Relaxed crystal structures

AgTiF6 (P-1), relaxed in r2SCAN+U:
{"group": "P-1", "cell": {"a": 5.206, "b": 5.074, "c": 5.722, "alpha": 115.39, "beta": 94.37, "gamma": 119.24}, "sites": [["Ag", "1a", 0, 0, 0], ["Ti", "1f", 0.5, 0, 0.5], ["F", "2i", 0.1184, 0.8629, 0.2704], ["F", "2i", 0.7059, 0.1441, 0.2877], ["F", "2i", 0.3983, 0.5348, 0.2637]]}

Ti7F27 (C2), relaxed in r2SCAN+U:
{"group": "C2", "cell": {"a": 15.609, "b": 8.906, "c": 11.176, "beta": 118.77}, "sites": [["Ti", "2a", 0, 0, 0], ["Ti", "4c", 0.0371, 0.9584, 0.6932], ["Ti", "4c", 0.1397, 0.2566, 0.2976], ["Ti", "4c", 0.203, 0.8361, 0.3185], ["F", "2b", 0, 0.9595, 0.5], ["F", "4c", 0.0465, 0.1393, 0.3378], ["F", "4c", 0.0544, 0.402, 0.2391], ["F", "4c", 0.0589, 0.9732, 0.8783], ["F", "4c", 0.0779, 0.1654, 0.1162], ["F", "4c", 0.0865, 0.7782, 0.7202], ["F", "4c", 0.0928, 0.8608, 0.358], ["F", "4c", 0.1019, 0.8623, 0.1296], ["F", "4c", 0.139, 0.0693, 0.7307], ["F", "4c", 0.19, 0.6411, 0.3112], ["F", "4c", 0.2052, 0.3201, 0.4864], ["F", "4c", 0.2053, 0.3608, 0.7262], ["F", "4c", 0.2075, 0.0587, 0.349], ["F", "4c", 0.2329, 0.3314, 0.2722]]}

Ti7F27 (C2), relaxed in r2SCANh:
{"group": "C2", "cell": {"a": 15.553, "b": 8.904, "c": 11.124, "beta": 118.68}, "sites": [["Ti", "2a", 0, 0, 0], ["Ti", "4c", 0.0371, 0.9552, 0.6931], ["Ti", "4c", 0.1403, 0.2521, 0.2998], ["Ti", "4c", 0.2021, 0.8327, 0.3164], ["F", "2b", 0, 0.9523, 0.5], ["F", "4c", 0.0475, 0.1348, 0.3402], ["F", "4c", 0.0556, 0.3971, 0.2434], ["F", "4c", 0.0584, 0.9736, 0.8777], ["F", "4c", 0.0777, 0.1639, 0.1173], ["F", "4c", 0.0873, 0.7765, 0.7233], ["F", "4c", 0.0924, 0.8573, 0.3568], ["F", "4c", 0.1011, 0.8618, 0.1283], ["F", "4c", 0.138, 0.0662, 0.7283], ["F", "4c", 0.1879, 0.6391, 0.306], ["F", "4c", 0.2064, 0.3137, 0.489], ["F", "4c", 0.2065, 0.3578, 0.7285], ["F", "4c", 0.2072, 0.0544, 0.3486], ["F", "4c", 0.2332, 0.3273, 0.2745]]}

Ti7F27 (P1), relaxed in r2SCAN+U:
{"group": "P1", "cell": {"a": 9.152, "b": 9.21, "c": 9.871, "alpha": 90.48, "beta": 117.37, "gamma": 119.77}, "sites": [["Ti", "1a", 0, 0, 0], ["Ti", "1a", 0.0246, 0.6906, 0.5363], ["Ti", "1a", 0.1407, 0.1565, 0.5363], ["Ti", "1a", 0.2972, 0.8284, 0.0007], ["Ti", "1a", 0.4682, 0.2962, 0.0004], ["Ti", "1a", 0.6745, 0.8089, 0.5387], ["Ti", "1a", 0.7032, 0.7624, 0.1726], ["F", "1a", 0.0743, 0.841, 0.9481], ["F", "1a", 0.1016, 0.3243, 0.5143], ["F", "1a", 0.1532, 0.949, 0.5747], ["F", "1a", 0.1761, 0.1668, 0.9475], ["F", "1a", 0.1813, 0.7452, 0.7665], ["F", "1a", 0.1833, 0.6147, 0.0117], ["F", "1a", 0.1839, 0.0629, 0.1998], ["F", "1a", 0.2048, 0.7029, 0.5083], ["F", "1a", 0.3186, 0.2603, 0.7677], ["F", "1a", 0.3372, 0.2375, 0.5068], ["F", "1a", 0.4042, 0.0641, 0.9509], ["F", "1a", 0.4286, 0.9515, 0.1999], ["F", "1a", 0.4754, 0.5994, 0.4997], ["F", "1a", 0.4867, 0.5145, 0.0278], ["F", "1a", 0.5258, 0.8381, 0.0328], ["F", "1a", 0.537, 0.3096, 0.1989], ["F", "1a", 0.5625, 0.923, 0.5035], ["F", "1a", 0.6082, 0.7523, 0.3132], ["F", "1a", 0.6971, 0.399, 0.0164], ["F", "1a", 0.7906, 0.8757, 0.7663], ["F", "1a", 0.8095, 0.7993, 0.0357], ["F", "1a", 0.8408, 0.7175, 0.5746], ["F", "1a", 0.8612, 0.6774, 0.3164], ["F", "1a", 0.8781, 0.4662, 0.506], ["F", "1a", 0.9008, 0.1165, 0.0105], ["F", "1a", 0.9202, 0.0271, 0.5772], ["F", "1a", 0.9324, 0.0085, 0.3172]]}

Ti7F27 (C2/m), relaxed in r2SCAN+U:
{"group": "C2/m", "cell": {"a": 19.634, "b": 3.89, "c": 15.288, "beta": 121.78}, "sites": [["Ti", "2a", 0, 0, 0], ["Ti", "4i", 0.0994, 0, 0.8329], ["Ti", "4i", 0.7824, 0, 0.7522], ["Ti", "4i", 0.8845, 0, 0.5871], ["F", "2b", 0, 0.5, 0], ["F", "4i", 0.0574, 0, 0.9241], ["F", "4i", 0.8986, 0, 0.8697], ["F", "4i", 0.9814, 0, 0.7255], ["F", "4i", 0.8336, 0, 0.6716], ["F", "4i", 0.1186, 0, 0.7329], ["F", "4i", 0.1971, 0, 0.9376], ["F", "4i", 0.6868, 0, 0.6423], ["F", "4i", 0.7569, 0, 0.8459], ["F", "4i", 0.9422, 0, 0.5318], ["F", "4i", 0.7886, 0, 0.4749], ["F", "4i", 0.5891, 0, 0.8296], ["F", "4i", 0.2931, 0, 0.7564], ["F", "4i", 0.3869, 0, 0.6]]}

Ti7F27 (P1), relaxed in r2SCAN+U:
{"group": "P1", "cell": {"a": 8.768, "b": 8.741, "c": 8.783, "alpha": 97.23, "beta": 72.03, "gamma": 120.21}, "sites": [["Ti", "1a", 0.6667, 0.3333, 0], ["Ti", "1a", 0.1863, 0.0246, 0.2317], ["Ti", "1a", 0.8805, 0.2214, 0.2369], ["Ti", "1a", 0.6807, 0.717, 0.2374], ["Ti", "1a", 0.3122, 0.9837, 0.7867], ["Ti", "1a", 0.0888, 0.2654, 0.7899], ["Ti", "1a", 0.8064, 0.76, 0.7834], ["F", "1a", 0.1822, 0.0157, 0.0068], ["F", "1a", 0.9723, 0.1652, 0.0092], ["F", "1a", 0.8106, 0.803, 0.009], ["F", "1a", 0.0661, 0.1796, 0.2601], ["F", "1a", 0.7173, 0.9497, 0.2694], ["F", "1a", 0.9438, 0.834, 0.263], ["F", "1a", 0.2568, 0.1802, 0.7491], ["F", "1a", 0.9083, 0.0105, 0.7522], ["F", "1a", 0.0716, 0.828, 0.763], ["F", "1a", 0.4162, 0.2473, 0.146], ["F", "1a", 0.6877, 0.197, 0.1595], ["F", "1a", 0.7298, 0.5239, 0.1592], ["F", "1a", 0.5261, 0.1573, 0.8517], ["F", "1a", 0.8833, 0.3306, 0.8665], ["F", "1a", 0.7123, 0.5164, 0.8512], ["F", "1a", 0.3012, 0.9025, 0.1848], ["F", "1a", 0.0178, 0.4467, 0.1828], ["F", "1a", 0.4728, 0.617, 0.1891], ["F", "1a", 0.3189, 0.8066, 0.8474], ["F", "1a", 0.2401, 0.465, 0.8538], ["F", "1a", 0.5865, 0.73, 0.8234], ["F", "1a", 0.1863, 0.061, 0.4324], ["F", "1a", 0.79, 0.2402, 0.4407], ["F", "1a", 0.5912, 0.6488, 0.4391], ["F", "1a", 0.4278, 1.0047, 0.5826], ["F", "1a", 0.1162, 0.3258, 0.5971], ["F", "1a", 0.8556, 0.7089, 0.5814]]}
